Relaxed crystal structures

LaBi7Ti6O24 (P1), relaxed in HSE06:
{"group": "P1", "cell": {"a": 5.409, "b": 5.454, "c": 16.878, "alpha": 99.17, "beta": 89.95, "gamma": 90.24}, "sites": [["La", "1a", 0.0074, 0.0002, -0.0022], ["Bi", "1a", 0.0083, 0.8306, 0.7388], ["Bi", "1a", 0.0284, 0.0736, 0.2936], ["Bi", "1a", 0.4777, 0.572, 0.2933], ["Bi", "1a", 0.5146, 0.477, 0.0091], ["Bi", "1a", 0.4966, 0.3305, 0.7389], ["Bi", "1a", 0.5264, 0.1538, 0.4469], ["Bi", "1a", 0.9804, 0.6553, 0.4463], ["Ti", "1a", 0.0061, 0.5859, 0.1262], ["Ti", "1a", -0.0015, 0.323, 0.6171], ["Ti", "1a", 0.5008, 0.9496, 0.8739], ["Ti", "1a", 0.5028, 0.8226, 0.617], ["Ti", "1a", 0.5028, 0.073, 0.1272], ["Ti", "1a", 0.9955, 0.4513, 0.8753], ["O", "1a", 0.0581, 0.4436, 0.7594], ["O", "1a", 0.0622, 0.6428, 0.2306], ["O", "1a", 0.2172, 0.6269, 0.6299], ["O", "1a", 0.2121, 0.2077, 0.8908], ["O", "1a", 0.2328, 0.3135, 0.0929], ["O", "1a", 0.2707, 0.7193, 0.8926], ["O", "1a", 0.2371, 0.3991, 0.3705], ["O", "1a", 0.2676, 0.8136, 0.0941], ["O", "1a", 0.2663, 0.8982, 0.3706], ["O", "1a", 0.2786, 0.1256, 0.6305], ["O", "1a", 0.4371, 0.9376, 0.7589], ["O", "1a", 0.4422, 0.1453, 0.2316], ["O", "1a", 0.555, 0.7816, 0.514], ["O", "1a", 0.5574, 0.0612, 0.9892], ["O", "1a", 0.7197, 0.3688, 0.1153], ["O", "1a", 0.7356, 0.5946, 0.6518], ["O", "1a", 0.7087, 0.2616, 0.8591], ["O", "1a", 0.7864, 0.7666, 0.8635], ["O", "1a", 0.7366, 0.4004, 0.3724], ["O", "1a", 0.7682, 0.9004, 0.3728], ["O", "1a", 0.7599, 0.0961, 0.6525], ["O", "1a", 0.7766, 0.8662, 0.1182], ["O", "1a", 0.9339, 0.5347, 0.9896], ["O", "1a", 0.9456, 0.2788, 0.5141]]}

Bi4O7 (P-1), relaxed in HSEsol:
{"group": "P-1", "cell": {"a": 6.7, "b": 6.952, "c": 7.72, "alpha": 72.61, "beta": 88.78, "gamma": 76.38}, "sites": [["Bi", "1a", 0, 0, 0], ["Bi", "1b", 0, 0, 0.5], ["Bi", "2i", 0.2636, 0.489, 0.3809], ["Bi", "2i", 0.2735, 0.5225, 0.8735], ["Bi", "2i", 0.4845, 0.0068, 0.7586], ["O", "2i", 0.11, 0.9122, 0.7732], ["O", "2i", 0.1045, 0.6833, 0.535], ["O", "2i", 0.1064, 0.6855, 0.1307], ["O", "2i", 0.2843, 0.0458, 0.4361], ["O", "2i", 0.2838, 0.0647, 0.0248], ["O", "2i", 0.4768, 0.3774, 0.6911], ["O", "2i", 0.4744, 0.3377, 0.1319]]}

Bi6WO12 (R-3), relaxed in HSE06:
{"group": "R-3", "cell": {"a": 10.519, "c": 9.348}, "sites": [["Bi", "18f", 0.046, 0.2325, 0.6622], ["W", "3a", 0, 0, 0], ["O", "18f", 0.0398, 0.1662, 0.8836], ["O", "18f", 0.0387, 0.1958, 0.3847]]}

Bi2TiO5 (Cmc21), relaxed in HSEsol:
{"group": "Cmc2_1", "cell": {"a": 15.82, "b": 5.541, "c": 5.514}, "sites": [["Bi", "8b", 0.1693, 0.2057, 0], ["Ti", "4a", 0, 0.3069, 0.4501], ["O", "4a", 0, 0.4248, 0.7598], ["O", "8b", 0.0938, 0.1441, 0.3845], ["O", "8b", 0.2449, 0.0311, 0.7114]]}
